Relaxed point defects in Sr3Ir2O9 (R-3c)

Each is one defect in a periodic cell, named by the atoms that it adds and removes. Nearby atoms may have rearranged, and its site needn't be the most stable one. Unless it was free, the lattice is the bulk crystal's, which may come from another functional.

One O vacancy (Ir16O71Sr24), relaxed in r2SCAN:
111
Lattice="0 11.152 4.5103 9.6579 -16.7279 0 9.6579 16.7279 0" pbc="T T T"
Ir 4.794 -2.761 0.16
Ir 14.51 -2.806 0.307
Ir 9.698 -11.157 0.441
Ir 9.7 5.377 0.609
O 8.975 -6.872 0.787
O 8.772 -4.373 0.807
Sr 11.296 -8.319 1.039
O 13.649 -7.048 1.006
O 11.118 -5.471 0.982
O 4.045 -4.21 1.022
O 3.84 -1.391 0.964
O 13.876 1.422 1.005
O 15.985 2.955 0.986
Sr 6.396 5.553 1.031
O 4.201 6.859 1.033
Sr 6.378 -5.539 1.124
O 13.754 -4.276 1.14
Sr 11.29 -2.79 1.12
O 6.403 -2.649 1.057
Sr 16.115 -0.064 1.102
Sr 11.328 2.66 1.127
O 6.339 2.877 1.108
O 13.629 4.004 1.062
Sr 16.127 5.61 1.109
O 6.577 8.396 1.083
Sr 11.378 8.383 1.147
O 6.548 -8.218 1.2
O 13.604 -1.442 1.161
Sr 6.397 -0.041 1.167
O 4.195 1.45 1.217
Sr 1.656 2.801 1.207
O 9.053 3.727 1.177
O 4.024 4.026 1.161
O 11.385 5.769 1.218
O 13.868 6.917 1.151
O 13.674 9.767 1.175
Sr 6.459 11.171 1.219
O 6.487 13.99 1.171
O 8.795 -9.786 1.289
O 8.974 -1.596 1.343
O 11.279 0.059 1.306
O 8.656 1.17 1.286
O 18.662 4.096 1.316
O 1.686 5.726 1.266
O 9.093 9.746 1.282
O 11.189 11.277 1.31
O 8.831 12.369 1.275
Sr 11.235 13.994 1.264
O 8.95 15.321 1.332
O 11.193 16.992 1.349
O 8.601 18.082 1.36
Ir 4.899 8.337 1.893
Ir 14.569 8.386 2.033
Ir 9.562 -5.598 2.248
Ir 9.65 -0.088 2.173
O 8.674 5.993 2.275
Ir 9.589 16.802 2.28
Ir 14.529 2.758 2.41
Ir 4.909 2.813 2.551
Ir 9.684 11.152 2.669
O 10.47 -6.94 3.178
O 7.96 -5.705 3.175
O 10.285 -4.163 3.202
O 15.495 1.408 3.229
O 3.362 8.257 3.219
O 5.476 -1.259 3.294
O 12.93 2.561 3.306
O 10.722 4.18 3.299
O 15.25 4.229 3.271
O 5.703 7.118 3.338
O 5.494 9.705 3.272
Sr 3.111 11.143 3.317
O 15.393 12.617 3.276
O 12.835 13.829 3.306
Sr 12.896 -0.044 3.42
O 5.843 1.476 3.413
Sr 8.117 2.763 3.42
O 5.719 4.288 3.357
Sr 3.242 5.606 3.36
Sr 12.976 5.581 3.361
O 15.368 7.122 3.421
O 10.591 7.267 3.368
O 13.069 8.287 3.39
Sr 12.928 11.147 3.389
O 5.691 12.516 3.427
O 5.52 15.357 3.386
O 12.937 19.44 3.431
Sr 8.022 19.618 3.389
Sr 8.107 -2.857 3.546
O 10.298 1.322 3.522
Sr 8.076 8.412 3.471
Sr 17.782 8.361 3.466
O 15.191 9.71 3.461
O 8.036 11.003 3.504
O 10.335 12.665 3.519
O 3.155 13.777 3.46
Sr 8.047 13.895 3.5
O 10.548 15.586 3.548
Sr 12.862 16.788 3.468
O 10.649 20.976 3.525
O 10.538 -1.265 3.593
O 8.184 -0.19 3.597
O 10.645 9.881 3.576
O 8.077 22.209 3.554
O 10.435 23.784 3.585
O 8.166 16.508 3.727
O 10.12 18.129 3.723
Ir 9.837 5.666 3.924
Ir 14.478 13.967 4.141
Ir 4.814 13.897 4.275
Ir 9.715 22.301 4.41
